Relaxed point defects in AlN (F-43m)

Each is one defect in a periodic cell, named by the atoms that it adds and removes. Nearby atoms may have rearranged, and its site needn't be the most stable one. Unless it was free, the lattice is the bulk crystal's, which may come from another functional.

One interstitial N atom (Al36N37, charge -2, atomic moments summing to 0.7 μB), loosely relaxed in r2SCAN:
73
Lattice="0 -4.37 8.7401 8.7401 0 4.37 -4.37 8.7401 0" pbc="T T T"
N 1.097 1.088 1.098
N -1.086 3.28 1.092
Al 2.176 -0.002 2.203
Al 0.003 2.19 2.188
Al -2.183 4.365 2.192
Al 0.002 6.567 2.16
N -1.099 1.092 3.162
N 3.31 1.087 3.24
N -1.085 5.49 3.239
N 1.086 -1.094 3.298
N 1.111 3.29 3.276
N 3.257 5.475 3.309
N 1.089 7.648 3.276
Al 2.258 2.193 4.347
Al 0.016 4.429 4.35
Al 4.357 -0.004 4.368
Al 8.732 -0.006 4.403
Al 6.548 2.198 4.369
Al 4.399 4.388 4.353
Al -2.189 6.542 4.372
Al 2.185 6.567 4.381
Al -0.022 0.009 4.486
Al -2.166 2.17 4.493
N 1.349 1.082 5.437
N 3.324 3.298 5.445
N 3.306 -1.14 5.46
N -1.089 1.089 5.45
N 5.443 1.088 5.452
N -1.082 3.529 5.459
N -3.282 5.459 5.468
N 1.123 5.481 5.461
N 5.46 5.471 5.475
N 3.273 7.635 5.474
Al -0.013 2.161 6.416
Al 2.193 4.348 6.524
Al -0.008 -2.239 6.574
Al 2.235 -0.019 6.551
Al 6.541 -0.003 6.555
Al 4.38 2.187 6.567
Al -2.188 4.416 6.569
Al 0.008 6.527 6.559
Al 4.366 6.555 6.576
N 1.099 -1.107 7.647
N 3.279 1.09 7.642
N 1.084 3.267 7.61
N 3.274 5.426 7.614
N 5.45 -1.108 7.655
N -3.292 3.292 7.655
N 5.472 3.274 7.668
N -1.097 5.481 7.678
N -1.091 1.097 7.756
Al 6.543 -2.256 8.72
Al 0.008 0.005 8.741
Al 4.324 -0.006 8.74
Al -2.191 2.187 8.747
Al 2.184 2.193 8.715
Al -0.014 4.344 8.716
Al 4.37 4.373 8.742
Al 2.179 -2.192 8.756
N 5.427 -3.313 9.815
N 7.629 -1.35 9.834
N 3.255 -1.113 9.838
N 1.117 1.099 9.834
N 5.211 1.103 9.849
N -1.104 3.289 9.833
N 3.24 3.318 9.83
Al 6.577 0.025 10.8
Al 4.385 -2.185 10.902
Al 2.204 0.012 10.928
Al 4.305 2.213 10.938
Al 2.167 4.391 10.927
N 5.472 -1.086 11.991
N 7.637 -3.305 12.063
